Relaxed structures from a DFT study of WCl6 adsorbed on Si(100)-(2×1), with one Cl on each dimer atom

They can include metastable forms and reference structures, such as a clean host or a free molecule. Learned potentials proposed many of the starting structures, and made any amorphous part.

A slab (Cl14H16Si56W), relaxed in r2SCAN+rVV10 with the first 32 atoms held:
87
Lattice="10.8715 0 0 0 10.8715 0 0 0 32" pbc="T T F"
H 0.805 0.805 5.004
H 6.24 0.804 5
H 1.913 1.913 5.004
H 7.35 1.914 5
H 3.523 3.523 5.004
H 8.958 3.522 5
H 4.63 4.63 5.004
H 10.068 4.632 5
H 0.804 6.24 5
H 6.241 6.241 5.004
H 7.348 7.348 5.004
H 1.914 7.35 5
H 3.522 8.958 5
H 8.959 8.959 5.004
H 4.632 10.068 5
H 10.066 10.066 5.004
Si 0 0 5.927
Si 5.436 0 5.927
Si 2.718 2.718 5.927
Si 8.154 2.718 5.927
Si 0 5.436 5.927
Si 5.436 5.436 5.927
Si 2.718 8.154 5.927
Si 8.154 8.154 5.927
Si 4.077 1.359 7.286
Si 9.513 1.359 7.286
Si 1.359 4.077 7.286
Si 6.795 4.077 7.286
Si 4.077 6.795 7.286
Si 9.513 6.795 7.286
Si 1.359 9.513 7.286
Si 6.795 9.513 7.286
Si 8.132 0.022 8.643
Si 5.458 2.696 8.643
Si 10.85 2.74 8.642
Si 8.176 5.414 8.642
Si 2.697 5.457 8.643
Si 0.021 8.133 8.643
Si 5.414 8.176 8.642
Si 2.74 10.85 8.642
Si 1.359 1.358 9.921
Si 4.078 4.076 9.923
Si 6.796 6.795 9.921
Si 9.512 9.513 9.924
Si 6.795 1.359 10.078
Si 9.513 4.078 10.076
Si 1.359 6.795 10.077
Si 4.076 9.513 10.076
Si 0 0.002 11.245
Si 2.719 2.715 11.243
Si 5.439 5.436 11.243
Si 8.152 8.154 11.245
Si 5.435 -0.001 11.473
Si 8.155 2.72 11.473
Si -0.001 5.436 11.473
Si 2.718 8.155 11.473
Si 9.579 1.297 12.726
Si 4.011 1.422 12.726
Si 1.424 4.01 12.721
Si 6.732 4.143 12.726
Si 4.145 6.731 12.721
Si 9.446 6.861 12.725
Si 6.857 9.446 12.726
Si 1.294 9.579 12.725
Si 2.214 0.503 13.941
Si 0.505 2.216 13.941
Si 4.935 3.22 13.934
Si 3.226 4.929 13.924
Si 7.652 5.94 13.941
Si 5.938 7.649 13.941
Si 10.363 8.663 13.933
Si 8.653 10.373 13.934
Cl 2.706 0.001 15.877
Cl 0.015 2.722 15.876
Cl 5.42 2.735 15.876
Cl 2.736 5.418 15.861
Cl 8.155 5.448 15.877
Cl 5.434 8.139 15.877
Cl 10.845 8.18 15.874
Cl 8.158 10.868 15.871
Cl 0.216 5.641 18.286
Cl 2.525 7.958 18.271
Cl 3.16 5.023 19.46
W 1.564 6.617 19.864
Cl 10.833 8.217 20.214
Cl 0.622 5.292 21.478
Cl 2.896 7.574 21.464

A slab (Cl14H16Si56W), relaxed in r2SCAN+rVV10 with the first 32 atoms held:
87
Lattice="10.8715 0 0 0 10.8715 0 0 0 32" pbc="T T F"
H 0.805 0.805 5.004
H 6.24 0.804 5
H 1.913 1.913 5.004
H 7.35 1.914 5
H 3.523 3.523 5.004
H 8.958 3.522 5
H 4.63 4.63 5.004
H 10.068 4.632 5
H 0.804 6.24 5
H 6.241 6.241 5.004
H 7.348 7.348 5.004
H 1.914 7.35 5
H 3.522 8.958 5
H 8.959 8.959 5.004
H 4.632 10.068 5
H 10.066 10.066 5.004
Si 0 0 5.927
Si 5.436 0 5.927
Si 2.718 2.718 5.927
Si 8.154 2.718 5.927
Si 0 5.436 5.927
Si 5.436 5.436 5.927
Si 2.718 8.154 5.927
Si 8.154 8.154 5.927
Si 4.077 1.359 7.286
Si 9.513 1.359 7.286
Si 1.359 4.077 7.286
Si 6.795 4.077 7.286
Si 4.077 6.795 7.286
Si 9.513 6.795 7.286
Si 1.359 9.513 7.286
Si 6.795 9.513 7.286
Si 8.132 0.022 8.643
Si 5.458 2.696 8.643
Si 10.85 2.74 8.642
Si 8.175 5.414 8.643
Si 2.696 5.457 8.642
Si 0.022 8.132 8.643
Si 5.415 8.176 8.642
Si 2.74 10.85 8.643
Si 1.36 1.362 9.921
Si 4.076 4.077 9.923
Si 6.794 6.795 9.923
Si 9.512 9.514 9.923
Si 6.795 1.358 10.078
Si 9.513 4.076 10.077
Si 1.36 6.795 10.077
Si 4.079 9.513 10.077
Si 10.87 0.005 11.242
Si 2.718 2.718 11.246
Si 5.433 5.438 11.244
Si 8.153 8.155 11.245
Si 5.437 0 11.477
Si 8.154 2.716 11.474
Si 0.002 5.434 11.473
Si 2.721 8.153 11.473
Si 9.578 1.294 12.729
Si 4.011 1.424 12.727
Si 1.425 4.011 12.728
Si 6.726 4.14 12.719
Si 4.142 6.73 12.73
Si 9.448 6.858 12.721
Si 6.861 9.446 12.731
Si 1.296 9.583 12.715
Si 2.213 0.503 13.94
Si 0.504 2.216 13.943
Si 4.932 3.222 13.94
Si 3.221 4.933 13.944
Si 7.651 5.933 13.931
Si 5.943 7.646 13.943
Si 10.376 8.657 13.923
Si 8.662 10.364 13.941
Cl 0.04 8.161 15.847
Cl 0.009 2.715 15.879
Cl 5.436 2.721 15.873
Cl 2.72 5.426 15.879
Cl 8.15 5.406 15.857
Cl 5.457 8.133 15.884
Cl 8.182 10.845 15.886
Cl 2.708 10.87 15.874
Cl 10.684 5.612 18.279
Cl 8.377 7.927 18.354
Cl 0.505 8.572 19.376
W 9.795 6.99 19.885
Cl 8.218 5.394 20.351
Cl 0.329 6.069 21.445
Cl 8.929 8.351 21.512

A slab (Cl14H16Si56W), relaxed in r2SCAN+rVV10 with the first 32 atoms held:
87
Lattice="10.8715 0 0 0 10.8715 0 0 0 32" pbc="T T F"
H 0.805 0.805 5.004
H 6.24 0.804 5
H 1.913 1.913 5.004
H 7.35 1.914 5
H 3.523 3.523 5.004
H 8.958 3.522 5
H 4.63 4.63 5.004
H 10.068 4.632 5
H 0.804 6.24 5
H 6.241 6.241 5.004
H 7.348 7.348 5.004
H 1.914 7.35 5
H 3.522 8.958 5
H 8.959 8.959 5.004
H 4.632 10.068 5
H 10.066 10.066 5.004
Si 0 0 5.927
Si 5.436 0 5.927
Si 2.718 2.718 5.927
Si 8.154 2.718 5.927
Si 0 5.436 5.927
Si 5.436 5.436 5.927
Si 2.718 8.154 5.927
Si 8.154 8.154 5.927
Si 4.077 1.359 7.286
Si 9.513 1.359 7.286
Si 1.359 4.077 7.286
Si 6.795 4.077 7.286
Si 4.077 6.795 7.286
Si 9.513 6.795 7.286
Si 1.359 9.513 7.286
Si 6.795 9.513 7.286
Si 8.133 0.021 8.644
Si 5.458 2.696 8.642
Si 10.85 2.74 8.643
Si 8.176 5.414 8.642
Si 2.696 5.458 8.643
Si 0.021 8.133 8.643
Si 5.415 8.176 8.643
Si 2.74 10.849 8.642
Si 1.358 1.356 9.921
Si 4.077 4.077 9.92
Si 6.798 6.797 9.921
Si 9.513 9.513 9.926
Si 6.795 1.359 10.078
Si 9.512 4.077 10.077
Si 1.358 6.796 10.077
Si 4.077 9.514 10.077
Si 0.001 0 11.248
Si 2.718 2.715 11.238
Si 5.439 5.437 11.238
Si 8.154 8.153 11.248
Si 5.436 0 11.475
Si 8.154 2.718 11.475
Si 10.87 5.437 11.473
Si 2.717 8.156 11.473
Si 9.578 1.294 12.729
Si 4.01 1.425 12.722
Si 1.424 4.008 12.716
Si 6.729 4.145 12.722
Si 4.146 6.73 12.716
Si 9.447 6.86 12.73
Si 6.86 9.447 12.729
Si 1.294 9.578 12.73
Si 2.215 0.506 13.941
Si 0.505 2.218 13.939
Si 4.931 3.223 13.933
Si 3.218 4.936 13.923
Si 7.648 5.939 13.941
Si 5.936 7.649 13.939
Si 10.369 8.657 13.944
Si 8.657 10.368 13.942
Cl 2.681 5.473 15.836
Cl 2.714 0.019 15.879
Cl 0.017 2.722 15.875
Cl 5.45 2.705 15.856
Cl 8.135 5.441 15.879
Cl 5.432 8.137 15.875
Cl 10.862 8.164 15.881
Cl 8.162 10.863 15.878
Cl 2.907 2.937 18.369
Cl 5.208 5.247 18.374
Cl 2.176 5.964 19.242
W 3.733 4.413 19.912
Cl 5.292 2.859 20.552
Cl 2.262 3.601 21.472
Cl 4.536 5.884 21.477

A slab (Cl14H16Si56W), relaxed in r2SCAN+rVV10 with the first 32 atoms held:
87
Lattice="10.8715 0 0 0 10.8715 0 0 0 32" pbc="T T F"
H 0.805 0.805 5.004
H 6.24 0.804 5
H 1.913 1.913 5.004
H 7.35 1.914 5
H 3.523 3.523 5.004
H 8.958 3.522 5
H 4.63 4.63 5.004
H 10.068 4.632 5
H 0.804 6.24 5
H 6.241 6.241 5.004
H 7.348 7.348 5.004
H 1.914 7.35 5
H 3.522 8.958 5
H 8.959 8.959 5.004
H 4.632 10.068 5
H 10.066 10.066 5.004
Si 0 0 5.927
Si 5.436 0 5.927
Si 2.718 2.718 5.927
Si 8.154 2.718 5.927
Si 0 5.436 5.927
Si 5.436 5.436 5.927
Si 2.718 8.154 5.927
Si 8.154 8.154 5.927
Si 4.077 1.359 7.286
Si 9.513 1.359 7.286
Si 1.359 4.077 7.286
Si 6.795 4.077 7.286
Si 4.077 6.795 7.286
Si 9.513 6.795 7.286
Si 1.359 9.513 7.286
Si 6.795 9.513 7.286
Si 8.132 0.022 8.644
Si 5.458 2.696 8.641
Si 10.85 2.74 8.643
Si 8.175 5.415 8.643
Si 2.696 5.458 8.644
Si 0.022 8.132 8.641
Si 5.414 8.176 8.644
Si 2.74 10.85 8.642
Si 1.36 1.359 9.921
Si 4.081 4.078 9.921
Si 6.795 6.795 9.925
Si 9.513 9.511 9.922
Si 6.793 1.36 10.077
Si 9.512 4.079 10.076
Si 1.36 6.798 10.077
Si 4.077 9.514 10.079
Si 2.724 2.716 11.239
Si 5.436 5.436 11.248
Si 8.155 8.154 11.248
Si 0.002 10.869 11.241
Si 5.435 0.001 11.476
Si 8.151 2.72 11.472
Si -0.001 5.44 11.471
Si 2.718 8.156 11.477
Si 9.575 1.292 12.714
Si 4.011 1.426 12.729
Si 1.431 4.016 12.709
Si 6.731 4.144 12.73
Si 4.142 6.73 12.728
Si 9.449 6.861 12.731
Si 6.861 9.449 12.726
Si 1.294 9.581 12.729
Si 2.207 0.513 13.941
Si 0.5 2.225 13.912
Si 4.933 3.223 13.941
Si 3.22 4.931 13.939
Si 7.65 5.942 13.945
Si 5.938 7.653 13.941
Si 10.369 8.661 13.943
Si 8.659 10.371 13.937
Cl 10.856 2.767 15.827
Cl 2.679 0.038 15.888
Cl 8.168 0.002 15.873
Cl 5.429 2.727 15.878
Cl 2.713 5.42 15.874
Cl 8.139 5.449 15.883
Cl 5.436 8.157 15.873
Cl 10.861 8.177 15.884
Cl 8.229 2.624 18.276
Cl 10.721 0.568 18.596
Cl 0.28 3.753 19.09
W 9.743 2.148 19.933
Cl 8.325 0.555 20.771
Cl 8.758 3.723 21.278
Cl 0.389 1.691 21.588
